Relaxed structures from a DFT study of the surface groups on α-cristobalite SiO2(101) with 4.9 OCH3 per nm²

They can include metastable forms, forms that only their symmetry keeps from distorting, and reference structures, such as a clean host or a free molecule. Many lattices were held, and may come from another functional. Learned potentials proposed many of the starting structures, and made any amorphous part.

A slab (8 C, 32 H, 64 O and 32 Si atoms), relaxed in r2SCAN+rVV10 with the first 40 atoms held:
136
Lattice="12.8567 0 0 -2.0524 12.6918 0 0 0 20" pbc="T T F"
H 7.08 2.814 4.75
H 3.353 5.987 4.75
H -0.375 9.16 4.75
H 8.755 12.333 4.75
H 1.73 0.184 5.224
H 10.859 3.357 5.224
H 7.132 6.53 5.224
H 3.405 9.703 5.224
O 5.86 1.102 6.082
Si 6.589 2.542 6.105
O 2.133 4.275 6.082
Si 2.862 5.715 6.105
O 11.262 7.448 6.082
Si -0.866 8.888 6.105
O 7.535 10.621 6.082
Si 8.264 12.061 6.105
O 9.266 0.518 6.524
O 5.539 3.691 6.524
O 1.812 6.864 6.524
O 10.941 10.037 6.524
Si 2.254 0.294 6.593
O 0 2.816 6.648
Si 11.383 3.467 6.593
O 9.129 5.989 6.648
Si 7.656 6.64 6.593
O 5.402 9.162 6.648
Si 3.929 9.813 6.593
O 1.675 12.335 6.648
O 2.383 1.84 7.04
O 11.512 5.013 7.04
O 7.785 8.186 7.04
O 4.058 11.358 7.04
Si 5.232 0.017 7.095
Si 1.505 3.19 7.095
Si 10.634 6.363 7.095
Si 6.907 9.536 7.095
O 7.806 2.577 7.164
O 4.078 5.75 7.164
O 0.351 8.923 7.164
O 9.48 12.096 7.164
Si 9.105 1.718 7.595
O 10.407 2.675 7.617
Si 5.377 4.891 7.595
O 6.68 5.848 7.617
Si 1.65 8.064 7.595
O 2.953 9.021 7.617
Si 10.779 11.237 7.595
O -0.774 12.194 7.617
O 5.259 0.654 8.581
O 1.532 3.827 8.581
O 10.662 7 8.581
O 6.934 10.173 8.581
O 8.908 1.116 9.078
O 5.18 4.288 9.078
O 1.454 7.461 9.078
O 10.583 10.634 9.078
Si 4.689 0.406 10.069
O 0.188 2.16 10.069
Si 0.962 3.579 10.069
O 9.317 5.332 10.068
Si 10.091 6.752 10.069
O 5.589 8.505 10.068
Si 6.363 9.925 10.069
O 1.862 11.678 10.069
O 3.668 1.587 10.474
O -0.059 4.76 10.474
O 9.07 7.932 10.474
O 5.343 11.105 10.474
Si 9.517 1.292 10.566
Si 5.79 4.465 10.565
Si 2.062 7.638 10.566
Si -1.665 10.811 10.565
O 10.982 0.624 10.669
O 7.255 3.796 10.668
O 3.528 6.969 10.669
O -0.199 10.142 10.669
O 9.666 2.854 10.954
O 5.939 6.027 10.952
O 2.211 9.2 10.953
O -1.516 12.373 10.953
O 5.901 0.445 11.138
Si 12.499 1.022 11.074
O 2.174 3.618 11.138
Si 8.772 4.196 11.074
O 11.303 6.79 11.138
Si 5.045 7.368 11.074
O 7.576 9.963 11.137
Si 1.317 10.541 11.074
O 8.52 0.549 11.597
Si 3.478 2.772 11.565
O 4.793 3.722 11.597
Si -0.249 5.944 11.565
O 1.065 6.895 11.597
Si 8.88 9.117 11.565
O 10.194 10.068 11.596
Si 5.153 12.29 11.565
O -0.248 1.609 12.581
O 8.88 4.784 12.58
O 5.154 7.954 12.581
O 1.426 11.128 12.581
O 3.2 2.222 13.059
O -0.526 5.395 13.059
O 8.602 8.568 13.059
O 4.875 11.741 13.059
H 4.382 0.557 13.473
H 0.657 3.731 13.474
H 9.785 6.903 13.473
H 6.056 10.075 13.473
H 0.994 0.29 13.604
H 10.11 3.462 13.613
H 6.395 6.633 13.603
H 2.662 9.804 13.605
C 0.034 0.801 13.722
C 9.151 3.977 13.723
C 5.437 7.148 13.722
C 1.705 10.322 13.723
C 4.195 1.566 13.847
H 5.134 2.129 13.843
C 0.469 4.74 13.847
H 1.408 5.304 13.842
C 9.597 7.912 13.847
H 10.536 8.476 13.843
C 5.869 11.085 13.847
H 6.809 11.647 13.842
H 12.102 0.06 13.885
H 8.358 3.238 13.881
H 4.646 6.408 13.888
H 0.912 9.585 13.889
H 0.087 1.462 14.589
H 9.199 4.637 14.59
H 5.494 7.809 14.588
H 1.763 10.984 14.588
H 3.819 1.51 14.87
H 0.094 4.684 14.871
H 9.222 7.857 14.871
H 5.494 11.029 14.87

A slab (8 C, 32 H, 64 O and 32 Si atoms), relaxed in rev-vdW-DF2 with the first 40 atoms held:
136
Lattice="12.8567 0 0 -2.0524 12.6918 0 0 0 20" pbc="T T F"
H 7.08 2.814 4.75
H 3.353 5.987 4.75
H -0.375 9.16 4.75
H 8.755 12.333 4.75
H 1.73 0.184 5.224
H 10.859 3.357 5.224
H 7.132 6.53 5.224
H 3.405 9.703 5.224
O 5.86 1.102 6.082
Si 6.589 2.542 6.105
O 2.133 4.275 6.082
Si 2.862 5.715 6.105
O 11.262 7.448 6.082
Si -0.866 8.888 6.105
O 7.535 10.621 6.082
Si 8.264 12.061 6.105
O 9.266 0.518 6.524
O 5.539 3.691 6.524
O 1.812 6.864 6.524
O 10.941 10.037 6.524
Si 2.254 0.294 6.593
O 0 2.816 6.648
Si 11.383 3.467 6.593
O 9.129 5.989 6.648
Si 7.656 6.64 6.593
O 5.402 9.162 6.648
Si 3.929 9.813 6.593
O 1.675 12.335 6.648
O 2.383 1.84 7.04
O 11.512 5.013 7.04
O 7.785 8.186 7.04
O 4.058 11.358 7.04
Si 5.232 0.017 7.095
Si 1.505 3.19 7.095
Si 10.634 6.363 7.095
Si 6.907 9.536 7.095
O 7.806 2.577 7.164
O 4.078 5.75 7.164
O 0.351 8.923 7.164
O 9.48 12.096 7.164
Si 9.106 1.714 7.616
O 10.417 2.676 7.649
Si 5.378 4.887 7.616
O 6.69 5.849 7.649
Si 1.651 8.06 7.616
O 2.962 9.022 7.649
Si 10.781 11.233 7.616
O -0.765 12.195 7.649
O 5.265 0.663 8.593
O 1.538 3.836 8.593
O 10.668 7.009 8.593
O 6.94 10.182 8.593
O 8.895 1.095 9.105
O 5.167 4.268 9.104
O 1.44 7.441 9.104
O 10.57 10.614 9.104
Si 4.68 0.411 10.088
O 0.184 2.148 10.084
Si 0.953 3.584 10.088
O 9.313 5.321 10.083
Si 10.083 6.757 10.088
O 5.586 8.494 10.084
Si 6.355 9.93 10.088
O 1.858 11.667 10.084
O 3.635 1.592 10.484
O -0.092 4.765 10.484
O 9.038 7.938 10.484
O 5.31 11.111 10.484
Si 9.53 1.267 10.596
Si 5.803 4.44 10.595
Si 2.076 7.613 10.595
Si -1.652 10.786 10.595
O 10.995 0.564 10.687
O 7.268 3.736 10.685
O 3.541 6.909 10.686
O -0.187 10.082 10.686
O 9.715 2.838 10.986
O 5.988 6.011 10.985
O 2.261 9.184 10.985
O -1.467 12.357 10.985
Si 12.513 0.999 11.106
Si 8.786 4.173 11.105
Si 5.059 7.345 11.105
Si 1.332 10.518 11.105
O 5.884 0.468 11.185
O 2.157 3.641 11.185
O 11.287 6.814 11.185
O 7.559 9.987 11.185
Si 3.465 2.77 11.606
Si -0.263 5.943 11.606
Si 8.867 9.116 11.606
Si 5.139 12.289 11.606
O 8.525 0.542 11.651
O 4.798 3.715 11.651
O 1.07 6.888 11.651
O 10.2 10.061 11.651
O -0.252 1.592 12.625
O 8.876 4.767 12.624
O 5.15 7.938 12.625
O 1.422 11.111 12.625
O 3.181 2.207 13.108
O -0.546 5.38 13.108
O 8.584 8.553 13.108
O 4.856 11.726 13.108
H 4.403 0.565 13.561
H 0.675 3.738 13.562
H 9.805 6.912 13.562
H 6.076 10.084 13.561
H 0.981 0.252 13.661
H 10.098 3.425 13.668
H 6.382 6.596 13.659
H 2.649 9.767 13.661
C 0.015 0.774 13.77
C 9.133 3.949 13.771
C 5.417 7.12 13.77
C 1.686 10.293 13.771
H 12.068 0.031 13.925
C 4.185 1.583 13.922
H 5.118 2.174 13.923
H 8.326 3.208 13.92
C 0.457 4.756 13.922
H 1.391 5.346 13.923
H 4.612 6.379 13.926
C 9.587 7.929 13.922
H 10.52 8.52 13.923
H 0.879 9.555 13.926
C 5.859 11.101 13.922
H 6.793 11.692 13.923
H 0.062 1.438 14.647
H 9.176 4.613 14.647
H 5.468 7.784 14.646
H 1.738 10.958 14.646
H 3.791 1.533 14.949
H 0.064 4.707 14.949
H 9.194 7.88 14.949
H 5.466 11.052 14.949

A slab (8 C, 32 H, 64 O and 32 Si atoms), relaxed in PBEsol with the first 40 atoms held:
136
Lattice="12.8567 0 0 -2.0524 12.6918 0 0 0 20" pbc="T T F"
H 7.08 2.814 4.75
H 3.353 5.987 4.75
H -0.375 9.16 4.75
H 8.755 12.333 4.75
H 1.73 0.184 5.224
H 10.859 3.357 5.224
H 7.132 6.53 5.224
H 3.405 9.703 5.224
O 5.86 1.102 6.082
Si 6.589 2.542 6.105
O 2.133 4.275 6.082
Si 2.862 5.715 6.105
O 11.262 7.448 6.082
Si -0.866 8.888 6.105
O 7.535 10.621 6.082
Si 8.264 12.061 6.105
O 9.266 0.518 6.524
O 5.539 3.691 6.524
O 1.812 6.864 6.524
O 10.941 10.037 6.524
Si 2.254 0.294 6.593
O 0 2.816 6.648
Si 11.383 3.467 6.593
O 9.129 5.989 6.648
Si 7.656 6.64 6.593
O 5.402 9.162 6.648
Si 3.929 9.813 6.593
O 1.675 12.335 6.648
O 2.383 1.84 7.04
O 11.512 5.013 7.04
O 7.785 8.186 7.04
O 4.058 11.358 7.04
Si 5.232 0.017 7.095
Si 1.505 3.19 7.095
Si 10.634 6.363 7.095
Si 6.907 9.536 7.095
O 7.806 2.577 7.164
O 4.078 5.75 7.164
O 0.351 8.923 7.164
O 9.48 12.096 7.164
Si 9.107 1.717 7.61
O 10.415 2.677 7.637
Si 5.38 4.89 7.61
O 6.688 5.85 7.637
Si 1.653 8.063 7.61
O 2.961 9.023 7.637
Si 10.782 11.236 7.61
O -0.767 12.196 7.637
O 5.261 0.642 8.597
O 1.534 3.815 8.597
O 10.663 6.988 8.597
O 6.936 10.161 8.597
O 8.909 1.121 9.106
O 5.181 4.293 9.105
O 1.454 7.466 9.106
O 10.583 10.639 9.105
Si 4.697 0.397 10.098
O 0.193 2.146 10.117
Si 0.969 3.57 10.098
O 9.322 5.319 10.116
Si 10.099 6.743 10.098
O 5.595 8.492 10.117
Si 6.371 9.916 10.098
O 1.867 11.665 10.116
O 3.665 1.583 10.495
O -0.062 4.756 10.495
O 9.067 7.929 10.495
O 5.34 11.102 10.495
Si 9.526 1.286 10.601
Si 5.799 4.458 10.601
Si 2.072 7.631 10.601
Si -1.656 10.804 10.601
O 10.991 0.595 10.699
O 7.264 3.767 10.698
O 3.536 6.94 10.699
O -0.191 10.113 10.699
O 9.692 2.846 11.02
O 5.965 6.019 11.019
O 2.237 9.192 11.02
O -1.49 12.365 11.02
Si 12.503 1.011 11.135
Si 8.776 4.184 11.134
Si 5.049 7.356 11.135
Si 1.321 10.529 11.135
O 5.908 0.452 11.179
O 2.18 3.625 11.179
O 11.31 6.798 11.179
O 7.582 9.971 11.179
O 8.533 0.54 11.646
Si 3.485 2.761 11.605
O 4.806 3.713 11.646
Si -0.242 5.934 11.605
O 1.079 6.886 11.646
Si 8.887 9.107 11.605
O 10.208 10.059 11.646
Si 5.16 12.28 11.605
O 8.86 4.779 12.649
O 5.133 7.95 12.65
O 1.406 11.123 12.65
O 12.588 1.604 12.65
O 3.197 2.216 13.108
O -0.53 5.389 13.108
O 8.599 8.562 13.108
O 4.872 11.735 13.108
H 4.383 0.562 13.587
H 0.655 3.735 13.588
H 9.786 6.908 13.587
H 6.057 10.081 13.587
H 0.926 0.242 13.691
H 10.045 3.413 13.696
H 6.327 6.586 13.689
H 2.595 9.756 13.69
C -0.017 0.808 13.8
C 9.103 3.982 13.8
C 5.386 7.154 13.8
C 1.655 10.327 13.8
C 4.182 1.594 13.925
H 5.13 2.164 13.917
C 0.455 4.767 13.926
H 1.403 5.336 13.917
C 9.584 7.94 13.926
H 10.532 8.51 13.917
C 5.856 11.113 13.925
H 6.804 11.682 13.917
H 12.012 0.1 13.991
H 8.272 3.276 13.987
H 4.557 6.447 13.993
H 0.824 9.623 13.993
H 0.075 1.486 14.665
H 9.193 4.66 14.666
H 5.481 7.832 14.664
H 1.752 11.005 14.664
H 3.795 1.569 14.958
H 0.068 4.743 14.958
H 9.197 7.915 14.958
H 5.47 11.087 14.958
